Relaxed structures from a DFT study of an adlayer of CH on Si-terminated MnP-type RhSi(011) (axes b < a < c)

They can include metastable forms and reference structures, such as a clean host or a free molecule. Learned potentials proposed many of the starting structures, and made any amorphous part.

A slab (C19H19Rh48Si48), relaxed in rev-vdW-DF2 with the first 48 atoms held:
134
Lattice="13.2151 0 0 -5.5688 11.9845 0 0 0 22.5" pbc="T T F"
Si 12.645 1.027 6
Si 5.431 1.414 6
Si 7.949 4.023 6
Si 0.735 4.41 6
Si 3.253 7.019 6
Si 9.255 7.406 6
Si -1.443 10.016 6
Si 4.559 10.403 6
Rh 10.353 0.718 6.726
Rh 1.421 2.201 6.726
Rh 5.657 3.714 6.726
Rh 9.94 5.197 6.726
Rh 0.961 6.71 6.726
Rh 5.244 8.194 6.726
Rh -3.735 9.707 6.726
Rh 0.548 11.19 6.726
Rh 3.475 0.243 6.992
Rh 7.711 1.756 6.992
Rh -1.221 3.239 6.992
Rh 3.015 4.752 6.992
Rh 7.298 6.235 6.992
Rh -1.681 7.748 6.992
Rh 2.602 9.231 6.992
Rh 6.838 10.744 6.992
Si 3.701 2.543 7.718
Si 9.702 2.93 7.718
Si -0.995 5.539 7.718
Si 5.006 5.926 7.718
Si 7.524 8.535 7.718
Si 0.31 8.922 7.718
Si 2.828 11.531 7.718
Si -4.386 11.918 7.718
Si 0.161 2.173 8.795
Si 6.162 2.559 8.795
Si 8.68 5.169 8.795
Si 1.466 5.556 8.795
Si 3.984 8.165 8.795
Si -3.23 8.552 8.795
Si -0.712 11.161 8.795
Si 5.289 11.548 8.795
Rh 6.848 0.35 9.521
Rh 11.084 1.863 9.521
Rh 2.152 3.346 9.521
Rh 6.388 4.859 9.521
Rh -2.544 6.343 9.521
Rh 1.692 7.856 9.521
Rh 5.975 9.339 9.521
Rh -3.004 10.852 9.521
Rh -0.454 4.387 9.706
Rh -0.952 8.897 9.738
Rh 3.332 10.351 9.715
Rh 7.563 11.915 9.735
Rh 4.262 1.395 9.797
Rh 3.755 5.907 9.789
Rh 8.046 7.395 9.784
Rh 8.468 2.977 9.854
Si 8.997 0.738 10.466
Si 1.965 1.144 10.491
Si 4.401 3.705 10.507
Si -0.285 6.688 10.459
Si 8.252 9.729 10.458
Si 1.063 10.067 10.498
Si 10.601 4.045 10.599
Si 5.723 7.092 10.576
Si 11.483 0.705 11.536
Si 2.143 6.602 11.536
Si 5.553 0.122 11.596
Si 6.941 3.855 11.582
Si 9.48 6.339 11.62
Si 4.695 9.246 11.624
Si -2.498 9.595 11.57
Rh 6.703 10.443 12.121
Rh -2.301 11.839 12.073
Rh -1.679 7.426 12.247
Rh 2.395 9.013 12.2
Rh 0.494 0.819 12.328
Rh 0.313 5.302 12.331
Rh 7.054 6.104 12.257
Rh 4.001 11.472 12.27
Rh 3.01 4.317 12.358
Rh 8.808 8.489 12.363
Rh 5.028 2.468 12.505
Rh 11.762 2.881 12.534
Rh 9.184 4.22 12.461
Rh -0.212 9.791 12.464
Rh 4.241 7.053 12.627
Si 0.958 3.125 12.801
C 10.613 1.089 13.242
C 6.146 0.743 13.26
Rh 7.545 2.273 13.315
C 10.413 5.865 13.397
C 5.509 8.893 13.405
C 1.49 10.127 13.732
C 7.686 11.301 13.662
C 3.486 2.825 13.761
C 2.601 7.694 13.822
C -0.552 8.221 13.774
Si 2.255 11.833 13.784
H 11.291 0.557 13.933
C 3.952 5.426 13.872
Si 0.839 7.025 13.93
Si 2.633 1.176 13.954
Si 5.731 5.038 13.984
Si 7.021 8.018 14.021
Si -4.022 10.331 14.019
H 5.535 0.502 14.142
Si -1.451 4.824 14.114
C 0.982 1.859 14.156
C 6.004 3.213 14.2
H 9.803 6.368 14.161
H 4.903 9.394 14.179
C 8.738 3.603 14.304
C -2.525 11.398 14.257
Si 9.866 2.187 14.542
C 6.914 6.285 14.533
H 7.081 11.607 14.534
C 0.215 5.452 14.593
C 8.607 8.737 14.633
H 3.65 3.287 14.747
H 3 8.177 14.728
H -1.101 8.55 14.676
H 1.458 9.648 14.727
H -1.617 11.013 14.732
C 11.469 3.136 14.769
H 3.299 5.495 14.75
H 0.294 1.616 14.963
H 7.838 5.955 15.018
C 8.396 1.092 15.074
H 5.711 2.73 15.146
H 8.352 4.193 15.141
H 0.852 4.742 15.137
H 9.253 8.059 15.205
H -0.905 2.779 15.369
H 7.783 1.307 15.962

A slab (C19H19Rh48Si48), relaxed in rev-vdW-DF2 with the first 48 atoms held:
134
Lattice="13.2151 0 0 -5.5688 11.9845 0 0 0 22.5" pbc="T T F"
Si 12.645 1.027 6
Si 5.431 1.414 6
Si 7.949 4.023 6
Si 0.735 4.41 6
Si 3.253 7.019 6
Si 9.255 7.406 6
Si -1.443 10.016 6
Si 4.559 10.403 6
Rh 10.353 0.718 6.726
Rh 1.421 2.201 6.726
Rh 5.657 3.714 6.726
Rh 9.94 5.197 6.726
Rh 0.961 6.71 6.726
Rh 5.244 8.194 6.726
Rh -3.735 9.707 6.726
Rh 0.548 11.19 6.726
Rh 3.475 0.243 6.992
Rh 7.711 1.756 6.992
Rh -1.221 3.239 6.992
Rh 3.015 4.752 6.992
Rh 7.298 6.235 6.992
Rh -1.681 7.748 6.992
Rh 2.602 9.231 6.992
Rh 6.838 10.744 6.992
Si 3.701 2.543 7.718
Si 9.702 2.93 7.718
Si -0.995 5.539 7.718
Si 5.006 5.926 7.718
Si 7.524 8.535 7.718
Si 0.31 8.922 7.718
Si 2.828 11.531 7.718
Si -4.386 11.918 7.718
Si 0.161 2.173 8.795
Si 6.162 2.559 8.795
Si 8.68 5.169 8.795
Si 1.466 5.556 8.795
Si 3.984 8.165 8.795
Si -3.23 8.552 8.795
Si -0.712 11.161 8.795
Si 5.289 11.548 8.795
Rh 6.848 0.35 9.521
Rh 11.084 1.863 9.521
Rh 2.152 3.346 9.521
Rh 6.388 4.859 9.521
Rh -2.544 6.343 9.521
Rh 1.692 7.856 9.521
Rh 5.975 9.339 9.521
Rh -3.004 10.852 9.521
Rh -0.455 4.385 9.697
Rh 3.331 10.36 9.727
Rh 7.552 11.909 9.725
Rh 4.247 1.408 9.77
Rh 8.456 2.946 9.789
Rh 3.751 5.919 9.776
Rh 8.05 7.386 9.771
Rh -0.924 8.92 9.762
Si -0.291 6.697 10.448
Si 8.251 9.73 10.435
Si 9.034 0.742 10.476
Si 1.938 1.155 10.495
Si 4.361 3.731 10.48
Si 10.606 4.012 10.575
Si 5.734 7.087 10.568
Si 1.069 10.066 10.575
Si 11.396 0.609 11.535
Si 2.148 6.62 11.539
Si 5.662 0.388 11.638
Si 6.891 3.699 11.555
Si 9.481 6.271 11.631
Si 4.716 9.267 11.643
Si -2.47 9.648 11.56
Rh -2.271 11.902 12.043
Rh 6.729 10.387 12.135
Rh 7.059 5.987 12.194
Rh -1.642 7.5 12.246
Rh 0.459 0.749 12.316
Rh 2.957 4.331 12.346
Rh 0.282 5.294 12.299
Rh 8.864 8.468 12.305
Rh 2.445 9.009 12.272
Rh 4.921 2.488 12.43
Rh 9.092 4.073 12.359
Rh 3.885 11.484 12.36
Rh 11.714 2.82 12.508
Rh -0.245 10.041 12.537
Rh 4.294 7.016 12.608
Si 0.909 3.095 12.68
C 10.588 1.03 13.281
Rh 7.386 1.938 13.271
C 10.336 5.81 13.344
C 5.673 8.771 13.344
C 0.582 11.928 13.498
C -0.379 8.336 13.673
C 7.654 11.258 13.699
C 3.425 2.857 13.75
C 3.994 5.391 13.849
C 2.636 7.59 13.831
H 11.287 0.494 13.942
Si 2.611 1.163 13.906
Si 5.76 4.921 13.948
Si 0.858 7.01 13.876
C 3.019 10.158 13.868
Si -1.493 4.812 14.041
Si 7.138 7.855 13.963
Si -4.049 10.292 14.011
C 0.956 1.866 14.072
C 5.949 3.068 14.135
H 9.715 6.28 14.116
H 5.344 0.282 14.155
C 8.59 3.383 14.156
H 5.167 9.273 14.172
C -2.568 11.381 14.241
Si 2.206 11.664 14.302
Si 9.854 2.149 14.542
C 6.988 6.133 14.486
C 0.148 5.477 14.552
C 8.691 8.642 14.577
H -0.89 8.761 14.562
H 3.729 9.754 14.59
H 7.05 11.56 14.572
C 11.415 3.151 14.742
H 3.573 3.299 14.748
H 3.358 5.458 14.74
H 3.012 7.987 14.786
H -1.679 11.013 14.761
H 0.306 1.684 14.926
H 8.151 3.959 14.975
H 7.906 5.769 14.959
H 5.582 2.605 15.068
H 0.779 4.767 15.106
H 9.394 8.006 15.131
C 8.372 1.148 15.222
H -0.955 2.796 15.339
H 7.785 1.55 16.059

A slab (C19H19Rh48Si48), relaxed in rev-vdW-DF2 with the first 48 atoms held:
134
Lattice="13.2151 0 0 -5.5688 11.9845 0 0 0 22.5" pbc="T T F"
Si 12.645 1.027 6
Si 5.431 1.414 6
Si 7.949 4.023 6
Si 0.735 4.41 6
Si 3.253 7.019 6
Si 9.255 7.406 6
Si -1.443 10.016 6
Si 4.559 10.403 6
Rh 10.353 0.718 6.726
Rh 1.421 2.201 6.726
Rh 5.657 3.714 6.726
Rh 9.94 5.197 6.726
Rh 0.961 6.71 6.726
Rh 5.244 8.194 6.726
Rh -3.735 9.707 6.726
Rh 0.548 11.19 6.726
Rh 3.475 0.243 6.992
Rh 7.711 1.756 6.992
Rh -1.221 3.239 6.992
Rh 3.015 4.752 6.992
Rh 7.298 6.235 6.992
Rh -1.681 7.748 6.992
Rh 2.602 9.231 6.992
Rh 6.838 10.744 6.992
Si 3.701 2.543 7.718
Si 9.702 2.93 7.718
Si -0.995 5.539 7.718
Si 5.006 5.926 7.718
Si 7.524 8.535 7.718
Si 0.31 8.922 7.718
Si 2.828 11.531 7.718
Si -4.386 11.918 7.718
Si 0.161 2.173 8.795
Si 6.162 2.559 8.795
Si 8.68 5.169 8.795
Si 1.466 5.556 8.795
Si 3.984 8.165 8.795
Si -3.23 8.552 8.795
Si -0.712 11.161 8.795
Si 5.289 11.548 8.795
Rh 6.848 0.35 9.521
Rh 11.084 1.863 9.521
Rh 2.152 3.346 9.521
Rh 6.388 4.859 9.521
Rh -2.544 6.343 9.521
Rh 1.692 7.856 9.521
Rh 5.975 9.339 9.521
Rh -3.004 10.852 9.521
Rh -0.454 4.382 9.69
Rh 7.579 11.888 9.737
Rh 4.237 1.387 9.758
Rh 8.459 2.948 9.847
Rh 3.753 5.93 9.789
Rh 8.05 7.393 9.772
Rh -0.914 8.92 9.782
Rh 3.349 10.399 9.859
Si 4.361 3.733 10.443
Si -0.263 6.68 10.432
Si 1.948 1.154 10.521
Si 8.266 9.706 10.464
Si 9.016 0.748 10.593
Si 10.602 4.045 10.574
Si 5.722 7.119 10.574
Si 1.073 10.014 10.631
Si 11.564 0.59 11.396
Si 5.602 0.266 11.549
Si 6.888 3.845 11.54
Si 2.156 6.64 11.549
Si 9.489 6.276 11.641
Si -2.474 9.593 11.563
Si 4.698 9.29 11.708
Rh -2.246 11.832 12.062
Rh 7.091 6.061 12.197
Rh -1.662 7.439 12.19
Rh 6.744 10.364 12.184
Rh 4.901 2.422 12.331
Rh 0.334 5.276 12.289
Rh 0.537 0.764 12.379
Rh 11.821 2.909 12.433
Rh 9.163 4.085 12.393
Rh 3 4.303 12.363
Rh 8.847 8.452 12.358
Rh 2.426 9.033 12.4
Rh 4.057 11.555 12.517
Rh 4.271 7.018 12.631
Rh 7.496 1.931 12.677
Si 0.981 3.088 12.792
Rh -0.081 10.039 12.795
C 11.009 1.068 13.103
C 6.307 0.199 13.343
C 10.381 5.828 13.371
C 5.601 8.781 13.452
C 3.537 2.801 13.748
C -0.521 8.199 13.711
C 7.773 11.201 13.709
H 11.682 0.601 13.829
C 4.068 5.343 13.837
C 6.113 3.015 13.866
Si 5.837 4.875 13.882
Si 0.84 6.946 13.905
C 2.642 7.538 13.884
Si 2.696 1.122 13.95
C 8.601 2.989 14.046
Si -1.496 4.76 14.029
Si 7.11 7.865 14.036
Si -3.949 10.216 14.043
Si 2.261 11.395 14.04
H 5.569 0.482 14.103
H 9.777 6.315 14.147
C 1.518 9.749 14.122
C 1.055 1.842 14.171
H 5.024 9.279 14.249
C -2.463 11.326 14.252
Si 9.972 1.869 14.394
C 7.04 6.092 14.463
C 0.159 5.389 14.551
H -1.09 8.473 14.622
H 7.196 11.483 14.608
C 11.395 3.079 14.692
H 3.77 3.24 14.732
C 8.684 8.613 14.658
C 9.302 0.124 14.832
H 5.92 2.472 14.808
H 3.471 5.398 14.756
H 3.063 7.922 14.826
H -1.563 10.985 14.778
H 8.163 3.544 14.883
H 7.979 5.713 14.886
H 0.4 1.615 15.013
H 1.356 9.169 15.037
H 0.789 4.68 15.103
H 9.348 7.932 15.206
H -0.966 2.725 15.281
H 4.376 11.415 15.399

A slab (C20H20Rh48Si48), relaxed in rev-vdW-DF2 with the first 48 atoms held:
136
Lattice="13.2151 0 0 -5.5688 11.9845 0 0 0 22.5" pbc="T T F"
Si 12.645 1.027 6
Si 5.431 1.414 6
Si 7.949 4.023 6
Si 0.735 4.41 6
Si 3.253 7.019 6
Si 9.255 7.406 6
Si -1.443 10.016 6
Si 4.559 10.403 6
Rh 10.353 0.718 6.726
Rh 1.421 2.201 6.726
Rh 5.657 3.714 6.726
Rh 9.94 5.197 6.726
Rh 0.961 6.71 6.726
Rh 5.244 8.194 6.726
Rh -3.735 9.707 6.726
Rh 0.548 11.19 6.726
Rh 3.475 0.243 6.992
Rh 7.711 1.756 6.992
Rh -1.221 3.239 6.992
Rh 3.015 4.752 6.992
Rh 7.298 6.235 6.992
Rh -1.681 7.748 6.992
Rh 2.602 9.231 6.992
Rh 6.838 10.744 6.992
Si 3.701 2.543 7.718
Si 9.702 2.93 7.718
Si -0.995 5.539 7.718
Si 5.006 5.926 7.718
Si 7.524 8.535 7.718
Si 0.31 8.922 7.718
Si 2.828 11.531 7.718
Si -4.386 11.918 7.718
Si 0.161 2.173 8.795
Si 6.162 2.559 8.795
Si 8.68 5.169 8.795
Si 1.466 5.556 8.795
Si 3.984 8.165 8.795
Si -3.23 8.552 8.795
Si -0.712 11.161 8.795
Si 5.289 11.548 8.795
Rh 6.848 0.35 9.521
Rh 11.084 1.863 9.521
Rh 2.152 3.346 9.521
Rh 6.388 4.859 9.521
Rh -2.544 6.343 9.521
Rh 1.692 7.856 9.521
Rh 5.975 9.339 9.521
Rh -3.004 10.852 9.521
Rh 8.423 2.879 9.711
Rh -0.486 4.374 9.717
Rh -0.961 8.887 9.727
Rh 7.567 11.901 9.731
Rh 4.257 1.389 9.796
Rh 3.77 5.917 9.795
Rh 8.068 7.425 9.818
Rh 3.346 10.397 9.803
Si -0.242 6.674 10.397
Si 9.005 0.74 10.524
Si 1.967 1.159 10.525
Si 4.467 3.706 10.53
Si 8.24 9.72 10.524
Si 1.05 10.056 10.524
Si 5.739 7.125 10.575
Si 10.432 4.043 10.652
Si -2.472 9.748 11.44
Si 11.482 0.673 11.496
Si 7.505 4.106 11.497
Si 2.211 6.706 11.519
Si 5.508 0.096 11.587
Si 9.483 6.288 11.685
Si 4.688 9.359 11.658
Rh -1.705 7.382 12.219
Rh 6.706 10.438 12.194
Rh -2.34 11.945 12.195
Rh 0.468 0.811 12.325
Rh 11.744 2.965 12.33
Rh 3.056 4.372 12.334
Rh 0.369 5.366 12.295
Rh 7.168 6.224 12.284
Rh 2.384 9.054 12.303
Si 0.966 3.165 12.388
Rh 4.883 2.379 12.48
Rh 8.966 8.605 12.525
Rh -0.304 9.654 12.513
Rh 3.989 11.588 12.472
Rh 4.344 7.129 12.63
Rh 7.514 2.328 12.924
Rh 9.467 4.33 13.081
C 6.283 0.722 13.212
C 10.776 1.289 13.214
C -2.281 9.034 13.201
C 5.561 8.88 13.432
C -2.65 6.126 13.601
C -0.33 7.987 13.734
Si 1.965 11.415 13.717
C 3.465 2.911 13.792
C 7.499 11.426 13.773
H 11.508 0.853 13.898
C 6.026 3.244 13.946
Si 5.791 5.081 13.89
C 4.015 5.474 13.853
Si 1.156 6.915 13.93
C 2.811 7.73 13.91
C 1.154 9.836 13.901
Si 2.433 1.379 14.013
C 0.801 2.139 13.958
H 5.595 0.697 14.081
Si -1.216 5.12 14.117
Si 7.057 8.023 14.094
C 11.104 3.578 14.178
H 4.947 9.383 14.196
Si -4.23 10.525 14.243
Si 9.346 1.499 14.296
H -2.256 9.158 14.281
H 9.983 6.673 14.351
C -2.761 11.633 14.427
C 8.572 3.097 14.517
C 7.003 6.255 14.55
H 6.821 11.716 14.593
C 0.491 5.399 14.654
H -0.831 8.152 14.705
H 0.052 2.189 14.752
H 3.707 3.384 14.758
H 3.405 5.521 14.762
H 3.18 8.238 14.814
C 8.525 8.86 14.796
C 3.361 11.797 14.777
H 5.854 2.772 14.929
H 1.202 9.344 14.881
H -1.836 11.302 14.909
H 11.055 2.883 15.024
H 7.913 5.874 15.032
H 1.065 4.565 15.069
H 8.042 3.521 15.376
H 9.187 8.238 15.412
H 3.892 11.11 15.442
